Relaxed structures: R-3m Al4C3(0001) on P-3m1 CaI2(0001)

7 cells of Al4C3(0001) on 4 of CaI2(0001), with [5-4-10] along [11-20]; the film is strained by +1.5% and +1.5% in the plane and −0.3% along its normal. The learned potential PET-MAD placed the film on the substrate, for up to three pairs of terminations. DFT then relaxed up to 6 Å on each side of the interface, with the rest of the substrate held and the rest of the film rigid, and the same atoms of each slab alone.

The interface (84 Al, 63 C, 12 Ca and 24 I atoms), relaxed in r2SCAN+rVV10:
183
Lattice="8.9453 0 0 -4.4726 7.7468 0 0 0 57.6" pbc="T T F"
I 2.234 1.289 6.879
I 6.707 1.289 6.879
I -0.002 5.162 6.879
I 4.471 5.162 6.879
Ca 2.233 3.868 8.645
Ca 6.705 3.868 8.645
Ca -0.004 7.742 8.645
Ca 4.469 7.742 8.645
I -0.001 2.583 10.422
I 4.472 2.583 10.422
I -2.237 6.456 10.422
I 2.236 6.456 10.422
I 2.236 1.291 13.886
I 6.709 1.291 13.886
I 0 5.165 13.886
I 4.473 5.165 13.886
Ca 0 0 15.666
Ca 4.473 0 15.666
Ca -2.236 3.873 15.666
Ca 2.236 3.873 15.666
I 0 2.582 17.445
I 4.473 2.582 17.445
I -2.236 6.456 17.445
I 2.236 6.456 17.445
I 2.195 1.253 20.814
I 6.667 1.267 20.826
I -0.053 5.145 20.816
I 4.444 5.145 20.816
Ca 2.193 3.847 22.559
Ca 6.669 3.847 22.595
Ca -0.044 7.723 22.592
Ca 4.429 7.719 22.592
I -0.025 2.555 24.344
I 4.416 2.57 24.345
I 2.185 6.414 24.346
I -2.279 6.431 24.37
Al -0.249 0.965 27.892
Al 2.948 2.069 27.886
Al 6.14 3.174 27.896
Al 0.388 4.282 27.887
Al 3.585 5.391 27.886
Al -2.166 6.496 27.867
Al 1.031 7.603 27.892
C 1.669 0.595 28.089
C 4.863 1.698 28.103
C -0.889 2.809 28.104
C 2.307 3.914 28.089
C 5.502 5.02 28.09
C -0.248 6.128 28.089
C 2.948 7.236 28.1
Al 1.671 0.592 30.029
Al 4.863 1.698 30.039
Al -0.888 2.808 30.04
Al 2.308 3.914 30.031
Al 5.503 5.023 30.031
Al -0.251 6.127 30.03
Al 2.949 7.235 30.038
C -0.246 0.962 31.032
C 2.945 2.069 31.029
C 6.14 3.177 31.033
C 0.391 4.284 31.029
C 3.585 5.389 31.029
C -2.165 6.496 31.028
C 1.029 7.601 31.032
Al 3.585 0.223 32.018
Al 6.78 1.331 32.019
Al 1.032 2.436 32.017
Al 4.224 3.547 32.017
Al -1.527 4.652 32.018
Al 1.665 5.757 32.017
Al 4.864 6.865 32.018
C 3.585 0.224 33.93
C 6.78 1.331 33.93
C 1.029 2.438 33.93
C 4.224 3.544 33.93
C -1.526 4.651 33.93
C 1.668 5.758 33.93
C 4.863 6.864 33.93
Al -0.248 0.962 34.261
Al 2.946 2.069 34.261
Al 6.141 3.176 34.261
Al 0.391 4.282 34.261
Al 3.585 5.389 34.261
Al -2.165 6.496 34.261
Al 1.03 7.602 34.261
Al 3.584 0.225 36.075
Al 6.779 1.331 36.075
Al 1.028 2.438 36.075
Al 4.223 3.545 36.075
Al -1.527 4.651 36.075
Al 1.667 5.758 36.075
Al 4.862 6.865 36.075
C -0.249 0.962 36.405
C 2.945 2.069 36.405
C 6.14 3.176 36.405
C 0.39 4.282 36.405
C 3.584 5.389 36.405
C -2.166 6.496 36.405
C 1.029 7.602 36.405
Al -0.248 0.962 38.319
Al 2.947 2.068 38.319
Al 6.141 3.175 38.319
Al 0.391 4.282 38.319
Al 3.586 5.388 38.319
Al -2.165 6.495 38.319
Al 1.03 7.602 38.319
C 3.585 0.224 39.307
C 6.779 1.331 39.307
C 1.029 2.437 39.307
C 4.224 3.544 39.307
C -1.527 4.651 39.307
C 1.668 5.758 39.307
C 4.863 6.864 39.307
Al 1.668 0.593 40.294
Al 4.863 1.7 40.294
Al -0.888 2.806 40.294
Al 2.307 3.913 40.294
Al 5.502 5.02 40.294
Al -0.249 6.126 40.294
Al 2.946 7.233 40.294
C 1.668 0.593 42.208
C 4.863 1.7 42.208
C -0.887 2.807 42.208
C 2.307 3.913 42.208
C 5.502 5.02 42.208
C -0.249 6.127 42.208
C 2.946 7.233 42.208
Al 3.585 0.225 42.539
Al 6.78 1.331 42.539
Al 1.03 2.438 42.539
Al 4.224 3.545 42.539
Al -1.526 4.651 42.539
Al 1.668 5.758 42.539
Al 4.863 6.865 42.539
Al 1.667 0.594 44.353
Al 4.862 1.7 44.353
Al -0.888 2.807 44.353
Al 2.306 3.914 44.353
Al 5.501 5.02 44.353
Al -0.249 6.127 44.353
Al 2.945 7.234 44.353
C 3.584 0.225 44.684
C 6.779 1.331 44.684
C 1.029 2.438 44.684
C 4.223 3.545 44.684
C -1.527 4.651 44.684
C 1.667 5.758 44.684
C 4.862 6.865 44.684
Al 3.586 0.219 46.593
Al 6.781 1.326 46.593
Al 1.03 2.433 46.593
Al 4.225 3.539 46.593
Al -1.526 4.646 46.593
Al 1.669 5.753 46.593
Al 4.864 6.859 46.593
C 1.667 0.59 47.572
C 4.861 1.697 47.572
C -0.889 2.803 47.572
C 2.305 3.91 47.572
C 5.5 5.017 47.572
C -0.25 6.123 47.572
C 2.944 7.23 47.572
Al -0.248 0.958 48.568
Al 2.946 2.065 48.568
Al 6.141 3.172 48.568
Al 0.391 4.279 48.568
Al 3.585 5.385 48.568
Al -2.165 6.492 48.568
Al 1.03 7.599 48.568
C -0.252 0.956 50.51
C 2.942 2.063 50.51
C 6.137 3.17 50.51
C 0.387 4.276 50.51
C 3.581 5.383 50.51
C -2.169 6.49 50.51
C 1.026 7.596 50.51
Al 1.665 0.589 50.726
Al 4.86 1.695 50.726
Al -0.891 2.802 50.726
Al 2.304 3.909 50.726
Al 5.498 5.015 50.726
Al -0.252 6.122 50.726
Al 2.943 7.229 50.726

The strained slab of R-3m Al4C3(0001) alone (84 Al and 63 C atoms), relaxed in r2SCAN+rVV10:
147
Lattice="8.9453 0 0 -4.4726 7.7468 0 0 0 36" pbc="T T F"
Al -0.249 0.963 6.586
Al 2.945 2.07 6.586
Al 6.14 3.177 6.586
Al 0.389 4.283 6.586
Al 3.584 5.39 6.586
Al -2.166 6.497 6.586
Al 1.028 7.603 6.586
C 1.668 0.595 6.792
C 4.862 1.701 6.792
C -0.889 2.808 6.792
C 2.306 3.914 6.792
C 5.501 5.021 6.792
C -0.249 6.128 6.792
C 2.945 7.235 6.792
Al 1.667 0.594 8.729
Al 4.862 1.701 8.729
Al -0.888 2.808 8.729
Al 2.307 3.914 8.729
Al 5.501 5.021 8.729
Al -0.249 6.128 8.729
Al 2.945 7.234 8.729
C -0.25 0.963 9.727
C 2.945 2.07 9.727
C 6.14 3.177 9.727
C 0.389 4.283 9.727
C 3.584 5.39 9.727
C -2.167 6.497 9.727
C 1.028 7.603 9.727
Al 3.584 0.225 10.713
Al 6.779 1.332 10.713
Al 1.028 2.439 10.713
Al 4.223 3.545 10.713
Al -1.528 4.652 10.713
Al 1.667 5.759 10.713
Al 4.862 6.865 10.713
C 3.584 0.226 12.625
C 6.779 1.332 12.625
C 1.028 2.439 12.625
C 4.223 3.546 12.625
C -1.528 4.652 12.625
C 1.667 5.759 12.625
C 4.862 6.866 12.625
Al -0.25 0.964 12.956
Al 2.945 2.07 12.956
Al 6.14 3.177 12.956
Al 0.389 4.284 12.956
Al 3.584 5.391 12.956
Al -2.167 6.497 12.956
Al 1.028 7.604 12.956
Al 3.583 0.226 14.77
Al 6.778 1.333 14.77
Al 1.027 2.439 14.77
Al 4.222 3.546 14.77
Al -1.529 4.653 14.77
Al 1.666 5.76 14.77
Al 4.861 6.866 14.77
C -0.251 0.964 15.101
C 2.944 2.07 15.101
C 6.139 3.177 15.101
C 0.388 4.284 15.101
C 3.583 5.391 15.101
C -2.167 6.497 15.101
C 1.027 7.604 15.101
Al -0.249 0.963 17.015
Al 2.945 2.07 17.015
Al 6.14 3.176 17.015
Al 0.39 4.283 17.015
Al 3.584 5.39 17.015
Al -2.166 6.497 17.015
Al 1.029 7.603 17.015
C 3.583 0.225 18.002
C 6.778 1.332 18.002
C 1.028 2.439 18.002
C 4.222 3.546 18.002
C -1.528 4.652 18.002
C 1.666 5.759 18.002
C 4.861 6.866 18.002
Al 1.667 0.594 18.99
Al 4.861 1.701 18.99
Al -0.889 2.808 18.99
Al 2.306 3.914 18.99
Al 5.5 5.021 18.99
Al -0.25 6.128 18.99
Al 2.945 7.234 18.99
C 1.667 0.595 20.903
C 4.862 1.701 20.903
C -0.889 2.808 20.903
C 2.306 3.915 20.903
C 5.501 5.021 20.903
C -0.25 6.128 20.903
C 2.945 7.235 20.903
Al 3.584 0.226 21.234
Al 6.779 1.333 21.234
Al 1.028 2.439 21.234
Al 4.223 3.546 21.234
Al -1.528 4.653 21.234
Al 1.667 5.759 21.234
Al 4.862 6.866 21.234
Al 1.666 0.595 23.048
Al 4.861 1.702 23.048
Al -0.89 2.808 23.048
Al 2.305 3.915 23.048
Al 5.5 5.022 23.048
Al -0.251 6.128 23.048
Al 2.944 7.235 23.048
C 3.583 0.226 23.379
C 6.778 1.333 23.379
C 1.027 2.439 23.379
C 4.222 3.546 23.379
C -1.529 4.653 23.379
C 1.666 5.76 23.379
C 4.861 6.866 23.379
Al 3.585 0.221 25.288
Al 6.779 1.327 25.288
Al 1.029 2.434 25.288
Al 4.224 3.541 25.288
Al -1.527 4.647 25.288
Al 1.668 5.754 25.288
Al 4.863 6.861 25.288
C 1.665 0.591 26.267
C 4.86 1.698 26.267
C -0.891 2.805 26.267
C 2.304 3.911 26.267
C 5.499 5.018 26.267
C -0.252 6.125 26.267
C 2.943 7.231 26.267
Al -0.25 0.96 27.263
Al 2.945 2.067 27.263
Al 6.14 3.173 27.263
Al 0.389 4.28 27.263
Al 3.584 5.387 27.263
Al -2.167 6.493 27.263
Al 1.028 7.6 27.263
C -0.254 0.958 29.206
C 2.941 2.064 29.206
C 6.136 3.171 29.206
C 0.385 4.278 29.206
C 3.58 5.385 29.206
C -2.17 6.491 29.206
C 1.024 7.598 29.206
Al 1.663 0.59 29.422
Al 4.858 1.697 29.422
Al -0.892 2.803 29.422
Al 2.302 3.91 29.422
Al 5.497 5.017 29.422
Al -0.253 6.123 29.422
Al 2.941 7.23 29.422
